Relaxed structures from a DFT study of a Ge dangling bond (backed by three O) near the interface of GeO2 on Ge(001)

They can include metastable forms and reference structures, such as a clean host or a free molecule. Learned potentials proposed many of the starting structures, and made any amorphous part.

A periodic cell (Ge248H11O126, charge -1), relaxed in HSE06:
385
Lattice="11.3532 11.3532 0 -11.3532 11.3532 0 0.4811 -0.3806 28.5721" pbc="T T T"
H -7.014 9.291 0.068
H 4.341 9.288 0.065
O -6.333 16.191 0.149
O 4.994 16.228 0.141
O -5.567 11.922 0.582
O 5.83 11.891 0.579
O -2.778 8.237 0.825
O 3.162 14.194 0.849
O -2.768 19.597 0.822
O -8.198 14.193 0.86
H -0.196 5.453 1.042
H -0.189 16.793 1.044
Ge 2.019 7.419 1.288
Ge -1.581 9.472 1.312
Ge -4.159 12.712 1.319
Ge 7.213 12.716 1.325
Ge 2.024 18.78 1.289
Ge -1.582 20.831 1.339
Ge 1.969 13.007 1.428
Ge -1.173 4.382 1.532
Ge -7.495 9.168 1.495
Ge 3.857 9.159 1.493
Ge -9.393 13.016 1.451
Ge -7.074 15.386 1.536
Ge 4.275 15.398 1.523
Ge -1.171 15.718 1.516
Ge -3.905 7.117 1.663
Ge -3.893 18.466 1.661
Ge -2.747 11.191 2.648
Ge 0.193 8.387 2.667
Ge -8.307 11.178 2.709
Ge 3.048 11.175 2.703
Ge 8.609 11.198 2.668
Ge 0.171 14.102 2.744
Ge 0.197 19.737 2.675
Ge 0.167 2.761 2.759
Ge 2.936 5.644 2.763
Ge -5.447 14.129 2.844
Ge 5.906 14.138 2.832
Ge 2.931 16.995 2.763
Ge -5.621 8.362 2.867
Ge 5.737 8.358 2.86
Ge -2.62 5.597 3.034
Ge -2.61 16.937 3.026
Ge 1.518 9.878 4.146
Ge -1.284 12.614 4.082
Ge 10.073 12.62 4.097
Ge 1.543 4.2 4.197
Ge -9.835 9.879 4.153
Ge -4.167 9.869 4.17
Ge 7.184 9.865 4.174
Ge -6.871 12.603 4.166
Ge 4.485 12.603 4.156
Ge 1.538 15.545 4.189
Ge -4.099 4.162 4.317
Ge 4.399 6.912 4.281
Ge -1.139 7.04 4.274
Ge -4.098 15.516 4.318
Ge 4.394 18.266 4.281
Ge -1.142 18.386 4.273
Ge -8.34 14.079 5.537
Ge 3.015 14.078 5.531
Ge -2.645 2.689 5.609
Ge -8.396 8.424 5.588
Ge 2.959 8.426 5.583
Ge -2.682 8.458 5.57
Ge 0.108 11.255 5.59
Ge -2.641 14.039 5.602
Ge -2.681 19.808 5.571
Ge 0.11 22.609 5.598
Ge 0.197 5.582 5.696
Ge -5.502 11.252 5.668
Ge 5.849 11.255 5.666
Ge -5.54 16.899 5.713
Ge 0.199 16.93 5.694
Ge 5.81 16.898 5.712
Ge -1.252 4.135 7.038
Ge -4.084 7.024 7.01
Ge -6.954 9.819 7.023
Ge -1.293 9.848 7.041
Ge 4.398 9.82 7.021
Ge 10.059 9.846 7.043
Ge -9.787 12.687 6.97
Ge 1.565 12.685 6.963
Ge -1.252 15.486 7.036
Ge -4.084 18.376 7.013
Ge 1.606 7.007 7.077
Ge -4.067 12.663 7.058
Ge 7.284 12.662 7.061
Ge -6.962 15.456 7.063
Ge 4.39 15.454 7.062
Ge 1.604 18.357 7.077
Ge -2.686 5.582 8.416
Ge -5.512 8.414 8.447
Ge 0.137 8.413 8.448
Ge 5.841 8.416 8.447
Ge -8.379 11.262 8.4
Ge 2.972 11.263 8.398
Ge 0.181 14.08 8.447
Ge -2.685 16.934 8.416
Ge 0.179 2.728 8.45
Ge 3.007 5.562 8.488
Ge -2.677 11.252 8.5
Ge 8.674 11.251 8.502
Ge -5.51 14.067 8.464
Ge 5.842 14.066 8.464
Ge 3.006 16.914 8.487
Ge 0.136 19.764 8.45
Ge -4.098 4.179 9.838
Ge -9.773 9.836 9.829
Ge 1.58 9.837 9.829
Ge -6.964 12.655 9.846
Ge 4.387 12.654 9.845
Ge -4.098 15.532 9.839
Ge -1.231 1.318 9.889
Ge 1.576 4.14 9.897
Ge -6.907 6.985 9.88
Ge -1.283 6.982 9.862
Ge 4.446 6.987 9.881
Ge -4.116 9.829 9.898
Ge 7.235 9.829 9.9
Ge -1.23 12.672 9.887
Ge 1.575 15.492 9.897
Ge -1.284 18.333 9.864
Ge -2.66 2.79 11.248
Ge -2.659 14.143 11.248
Ge 0.193 -0.129 11.283
Ge 3.014 2.717 11.311
Ge -5.51 5.55 11.301
Ge 0.137 5.57 11.284
Ge 5.843 5.551 11.301
Ge -8.342 8.438 11.256
Ge -2.692 8.395 11.305
Ge 3.011 8.439 11.257
Ge 8.659 8.393 11.307
Ge -5.581 11.242 11.284
Ge 0.193 11.224 11.282
Ge 5.77 11.242 11.285
Ge 3.014 14.069 11.311
Ge 0.136 16.92 11.284
Ge 1.588 7.007 12.635
Ge -4.153 12.745 12.574
Ge 7.198 12.746 12.574
Ge 1.587 18.359 12.632
Ge 1.623 1.254 12.721
Ge -1.257 4.163 12.74
Ge 4.421 4.151 12.739
Ge -4.123 6.973 12.725
Ge 7.23 6.972 12.729
Ge -1.222 9.804 12.688
Ge 10.132 9.803 12.688
Ge 1.622 12.607 12.72
Ge -1.258 15.514 12.742
Ge 4.422 15.501 12.739
Ge -6.98 9.838 12.761
Ge 4.372 9.839 12.764
Ge -2.729 11.318 13.889
Ge 8.625 11.319 13.887
Ge 0.213 2.689 14.083
Ge 2.962 5.606 14.09
Ge -5.581 8.371 14.142
Ge 0.235 8.381 14.127
Ge 5.77 8.371 14.146
Ge 0.21 14.037 14.084
Ge -5.503 14.069 14.143
Ge 5.85 14.068 14.148
Ge 2.96 16.956 14.086
Ge 0.234 19.732 14.126
Ge -2.685 5.6 14.157
Ge -2.685 16.951 14.161
Ge -8.367 11.236 14.278
Ge 2.986 11.239 14.28
Ge -4.054 9.867 15.308
Ge 7.301 9.866 15.305
Ge -1.297 12.606 15.375
Ge 10.056 12.613 15.37
Ge 1.615 4.127 15.492
Ge -1.186 6.97 15.547
Ge 1.614 15.476 15.488
Ge -4.1 4.166 15.562
Ge 4.261 7.032 15.621
Ge -6.839 12.62 15.646
Ge -4.101 15.514 15.562
Ge -1.182 18.32 15.551
Ge 4.264 18.382 15.61
Ge 1.545 9.781 15.722
Ge 4.513 12.62 15.652
Ge 1.548 21.126 15.721
Ge -2.199 8.947 16.561
Ge 9.159 8.949 16.556
Ge -0.474 10.773 16.731
Ge 10.883 10.776 16.716
Ge -2.412 2.891 16.79
Ge -2.419 14.234 16.792
Ge 3.326 3.038 16.911
Ge -0.013 5.278 16.886
Ge 5.634 5.46 16.872
Ge -5.335 11.134 16.9
Ge 6.025 11.134 16.9
Ge 3.321 14.393 16.916
Ge -0.014 16.62 16.887
Ge 5.63 16.813 16.871
O -1.258 4.103 17.307
Ge 2.941 8.412 17.284
O -1.271 15.456 17.296
Ge 2.944 19.748 17.277
O 4.485 4.255 17.494
O 4.483 15.608 17.497
H -4.44 11.985 17.8
H 6.922 11.985 17.797
H 0.583 5.663 18.221
O -4.968 6.419 18.158
O 6.394 6.415 18.162
O -2.944 8.779 18.163
O 8.426 8.797 18.168
H 0.584 16.982 18.226
O 10.815 11.493 18.347
O -2.9 13.511 18.332
O 8.458 13.522 18.332
O 2.544 2.453 18.38
Ge -6.659 9.724 18.386
Ge 4.711 9.718 18.389
O -0.525 11.491 18.354
O 2.525 13.812 18.379
O 2.072 7.471 18.577
O 2.096 18.763 18.557
O -7.403 11.063 19.261
O 3.98 11.066 19.263
O -0.666 18.823 19.328
O -0.673 7.505 19.36
O -5.831 8.727 19.597
O 5.53 8.716 19.603
O -4.591 15.258 19.568
O 6.752 15.263 19.566
O 1.105 21.051 19.629
Ge -4.995 7.205 19.722
Ge 6.368 7.194 19.728
Ge -2.164 8.391 19.67
Ge -2.143 19.722 19.66
Ge 0.954 8.015 19.823
O 1.081 9.748 19.754
Ge -3.097 14.362 19.838
Ge 8.249 14.375 19.832
Ge 0.966 19.322 19.786
Ge -0.303 10.808 19.94
Ge 11.096 10.759 19.895
Ge 2.625 2.943 20.052
Ge 2.599 14.288 20.056
O -1.711 3.99 20.19
O -1.698 15.326 20.181
O 3.866 4.141 20.266
O 3.859 15.468 20.272
O 1.123 3.719 20.433
O -3.4 7.441 20.427
O 7.967 7.441 20.428
O 9.733 9.819 20.49
O -1.68 9.857 20.481
O 1.125 15.099 20.452
Ge -5.836 15.743 20.713
Ge 5.503 15.756 20.705
O -5.745 6.13 20.887
O 5.635 6.12 20.904
Ge -7.358 11.573 20.917
Ge 3.976 11.569 20.919
O 0.209 0.658 20.968
O 0.074 12.106 20.985
O 2.857 12.884 21.044
O -8.461 12.908 21.061
O -3.31 13.264 21.166
O 8.023 13.265 21.152
Ge -0.374 3.864 21.302
O -5.738 12.082 21.286
O 5.588 12.077 21.343
Ge -0.381 15.216 21.321
O 1.262 7.535 21.467
O 1.24 18.94 21.462
O -7.81 10.221 21.899
O 3.544 10.205 21.895
O -0.407 5.371 22.121
Ge -4.768 13.256 22.13
Ge 6.566 13.284 22.117
O -0.427 16.773 22.062
O -5.46 14.87 22.171
O 5.894 14.896 22.172
O -0.653 2.682 22.542
Ge -0.055 1.055 22.643
O -5.664 8.392 22.586
O 5.703 8.388 22.589
O -0.642 14.106 22.615
Ge -0.203 12.409 22.703
Ge 0.444 6.71 22.787
Ge 0.44 18.075 22.77
Ge -6.895 9.505 23.199
Ge 4.452 9.482 23.186
O -1.342 11.328 23.326
O 10.155 11.28 23.259
O 3.395 2.919 23.634
O -0.893 7.532 23.589
O 1.29 12.338 23.63
O 3.431 14.154 23.643
O -0.894 18.89 23.608
O 1.35 0.998 23.67
O -3.632 6.437 23.722
O 6.973 12.901 23.747
O -3.632 17.76 23.706
Ge -5.224 7.176 23.784
Ge 6.135 7.159 23.781
O -4.414 12.893 23.764
O 1.731 6.261 23.882
O 1.731 17.624 23.856
O 4.693 6.139 23.988
H 3.908 14.887 24.042
O 4.686 17.495 23.967
H 3.997 3.519 24.084
O -8.098 8.628 24.114
O 3.268 8.615 24.121
O -6.282 10.833 24.126
O 5.067 10.808 24.138
Ge 3.205 18.294 24.543
Ge 2.115 2.261 24.601
Ge -2.1 6.758 24.616
Ge 3.204 6.931 24.563
O 7.948 10.391 24.588
Ge 6.579 11.468 24.646
Ge 2.096 13.541 24.578
Ge -2.096 18.052 24.599
O -3.405 10.347 24.723
Ge -4.727 11.431 24.67
O 0.935 3.509 24.875
Ge 9.55 11.075 24.887
O 1.062 14.899 24.935
O -1.298 5.286 25.141
O -1.273 16.592 25.092
O -5.341 8.218 25.188
O 6.067 8.222 25.177
Ge -1.792 11.309 25.152
O -0.841 9.764 25.548
O 10.419 9.781 25.646
H 9.538 12.359 25.691
Ge -0.12 4.314 25.985
O -2.623 7.626 26.047
O 2.785 12.779 25.99
O -8.546 12.918 26.041
Ge -0.092 15.649 25.978
O -2.611 18.939 26.029
O 3.081 6.698 26.29
O 6.443 12.013 26.298
O -5.031 12.057 26.29
O 3.081 18.051 26.271
Ge 7.114 7.998 26.534
Ge -4.253 8.057 26.523
O -9.697 10.283 26.452
O 1.767 10.053 26.595
O -0.996 3.028 26.8
O -0.951 14.374 26.807
Ge 0.155 9.408 26.868
O 0.506 19.132 26.945
Ge 0.184 20.834 26.917
O 0.435 7.682 26.978
Ge 2.654 11.447 27.081
Ge -8.7 11.549 27.089
O 0.896 5.063 27.204
O 0.835 16.492 27.212
O -4.94 6.646 27.298
O 6.402 6.611 27.303
Ge 1.732 6.606 27.429
Ge 1.747 17.983 27.422
O 6.922 9.445 27.49
O -4.505 9.463 27.522
O -7.191 10.792 27.523
O 4.223 10.784 27.492
Ge 5.955 10.924 27.557
Ge -5.442 10.96 27.551
O -3.268 4.338 27.684
O -3.235 15.702 27.666
Ge -2.006 3.24 28.219
Ge -1.995 14.571 28.195
Ge -4.414 5.438 28.436
O -0.494 9.883 28.443
Ge -4.396 16.761 28.444
O -9.58 12.046 28.514
O 1.801 12.018 28.497
O -0.493 21.277 28.47
O -2.747 13.024 28.566
O 8.628 13.019 28.562
